Relaxed surfaces of VScO3 (Ibca)

Miller indices refer to the conventional cell with roughly a = 9.6 Å, b = 9.6 Å, c = 9.6 Å. A slab's termination, or an adsorbate's site, needn't be the most stable one. Unless it was free, the lattice is the bulk crystal's, which may come from another functional.

A (111) slab with O2H added as an adsorbate (HO74Sc24V24, net moment 47 μB), relaxed in r2SCAN+U with the first 40 atoms held:
123
Lattice="13.5407 0 0 -6.7662 11.8425 0 0 0 22.4715" pbc="T T F"
O 5.204 11.187 6.244
O -0.058 2.12 6.313
O -5.223 11.054 6.338
O 6.632 8.217 6.495
O 3.517 1.995 6.641
O 6.496 2.235 6.652
O 10.334 2.385 6.652
O 8.536 4.991 6.668
O 5.169 5.245 6.674
O -1.707 11.318 6.747
O -1.947 4.866 6.776
O 3.676 7.965 6.759
Sc 8.452 2.958 7.035
Sc 6.968 6.295 7.02
V -0.005 0.173 7.092
Sc 10.512 0.407 7.141
V 4.829 3.315 7.107
V 8.157 9.278 7.134
Sc 1.655 2.768 7.156
Sc 3.163 0.039 7.325
V 6.639 0.43 7.25
V -1.438 3.022 7.343
V -3.4 5.991 7.264
V 3.525 6.149 7.289
Sc 5.099 9.39 7.25
Sc -0.353 5.955 7.495
O 1.502 6.864 7.544
O -1.889 7.384 7.493
V 2.067 8.845 7.524
Sc -1.644 9.406 7.503
O 0.383 9.837 7.592
O 8.501 0.867 7.804
O 3.038 4.262 7.796
O 8.703 7.395 7.771
O 3.276 10.348 7.913
O 0.324 4.075 8.036
O -3.654 9.813 8.012
O 12.062 1.073 8.232
O 6.776 10.237 8.22
O 1.512 1.102 8.267
O 5.289 3.224 8.993
O 8.284 3.3 9.006
O 6.625 6.059 9.015
O 6.461 0.273 9.214
O -3.269 5.863 9.28
O 3.638 6.377 9.297
O 3.675 0.13 9.426
O -1.804 3.461 9.404
O -0.347 6.2 9.483
O 1.882 8.846 9.522
O 4.848 8.828 9.482
O -1.52 9.226 9.5
V 8.215 1.272 9.777
Sc 3.609 4.323 9.793
Sc 1.652 6.805 9.773
Sc 8.461 6.893 9.758
V -1.969 7.302 9.78
Sc 0.3 10.2 9.791
V -0.012 4.16 9.982
V 6.759 4.164 9.985
V -3.375 10.079 9.966
V 3.387 10.079 9.998
V 1.945 1.004 10.179
Sc 5.051 1.427 10.186
Sc 11.879 1.521 10.196
Sc 9.911 3.993 10.173
V 5.307 7.055 10.197
Sc 6.484 9.981 10.244
O 0.314 2.132 10.483
O -3.691 8.177 10.507
O -5.213 10.914 10.522
O 4.873 11.327 10.476
O 1.782 4.869 10.573
O 1.882 11.336 10.552
O 9.88 1.942 10.664
O 3.251 2.464 10.671
O 7.065 8.04 10.762
O 6.893 2.264 10.953
O 5.236 5.03 10.965
O 8.239 5.107 10.972
O -1.534 7.246 11.707
O 1.526 7.252 11.732
O -0.097 9.902 11.799
O -0.335 4.257 11.941
O -3.037 10.302 11.875
O 3.475 9.823 12.083
O 4.827 0.923 12.15
O 10.478 4.055 12.17
O 5.028 7.461 12.182
O 1.869 0.98 12.388
O 12 1.463 12.437
O 6.419 10.384 12.422
Sc 0.335 2.372 12.471
V 4.705 11.317 12.471
V 1.45 5.297 12.61
Sc -3.183 8.261 12.609
Sc -4.994 10.794 12.582
V 9.987 2.16 12.679
V 3.384 2.287 12.696
V 6.897 7.896 12.727
Sc 1.628 10.757 12.717
Sc -1.681 5.556 12.788
Sc 6.517 2.026 12.936
V 8.687 4.993 12.862
Sc 5.079 5.362 12.939
Sc 3.03 7.915 12.852
V 0.011 8.135 12.872
V -1.522 10.888 13.032
O 9.793 0.354 13.213
O 1.934 3.457 13.184
O -5.047 8.834 13.192
O 8.333 3.062 13.286
O 5.001 3.325 13.28
O 3.198 5.935 13.343
O 7.036 6.087 13.32
O -3.53 6.32 13.313
O 6.739 0.027 13.524
O 0.035 6.28 13.607
O 1.531 8.99 13.735
O -1.606 9.16 13.722
O -3.012 11.402 14.157
H -2.523 10.017 15.347
O -3.012 10.851 15.491
